Relaxed crystal structures

RbKAg2 (Cmcm), relaxed in r2SCAN+rVV10:
{"group": "Cmcm", "cell": {"a": 4.778, "b": 17.602, "c": 8.211}, "sites": [["Rb", "4c", 0, 0.1178, 0.25], ["K", "4c", 0, 0.3696, 0.25], ["Ag", "8f", 0, 0.2495, 0.5828]]}

K2Pd2Ge (R-3m), relaxed in r2SCAN+rVV10:
{"group": "R-3m", "cell": {"a": 4.331, "c": 30.396}, "sites": [["K", "6c", 0, 0, 0.4244], ["Pd", "6c", 0, 0, 0.3174], ["Ge", "3a", 0, 0, 0]]}

K2Pd2Ge (I4/mmm), relaxed in r2SCAN+rVV10:
{"group": "I4/mmm", "cell": {"a": 4.822, "c": 10.996}, "sites": [["Ge", "2a", 0, 0, 0], ["Pd", "4c", 0, 0.5, 0], ["K", "4e", 0, 0, 0.3099]]}

K2AuZn (R3m), relaxed in r2SCAN+rVV10:
{"group": "R3m", "cell": {"a": 4.452, "c": 26.482}, "sites": [["K", "3a", 0, 0, 0], ["K", "3a", 0, 0, 0.173], ["Au", "3a", 0, 0, 0.4198], ["Zn", "3a", 0, 0, 0.7532]]}

KTl2CuO2 (Pnnm), relaxed in optB88-vdW:
{"group": "Pnnm", "cell": {"a": 6.489, "b": 11.973, "c": 3.54}, "sites": [["K", "2a", 0, 0, 0], ["Tl", "4g", 0.3604, 0.2162, 0], ["Cu", "2c", 0, 0.5, 0], ["O", "4g", 0.2286, 0.5874, 0]]}

K2SrAu4 (R-3m), relaxed in r2SCAN+rVV10:
{"group": "R-3m", "cell": {"a": 4.74, "c": 36.192}, "sites": [["K", "6c", 0, 0, 0.1078], ["Sr", "3a", 0, 0, 0], ["Au", "6c", 0, 0, 0.2831], ["Au", "6c", 0, 0, 0.3834]]}

K2NaAu4 (R-3m), relaxed in r2SCAN+rVV10:
{"group": "R-3m", "cell": {"a": 4.706, "c": 34.178}, "sites": [["K", "6c", 0, 0, 0.1039], ["Na", "3a", 0, 0, 0], ["Au", "6c", 0, 0, 0.289], ["Au", "6c", 0, 0, 0.3776]]}

KRuP (P4/nmm), relaxed in r2SCAN+rVV10:
{"group": "P4/nmm", "origin": 2, "cell": {"a": 4.044, "c": 7.981}, "sites": [["K", "2c", 0.25, 0.25, 0.3392], ["Ru", "2a", 0.75, 0.25, 0], ["P", "2c", 0.25, 0.25, 0.8554]]}
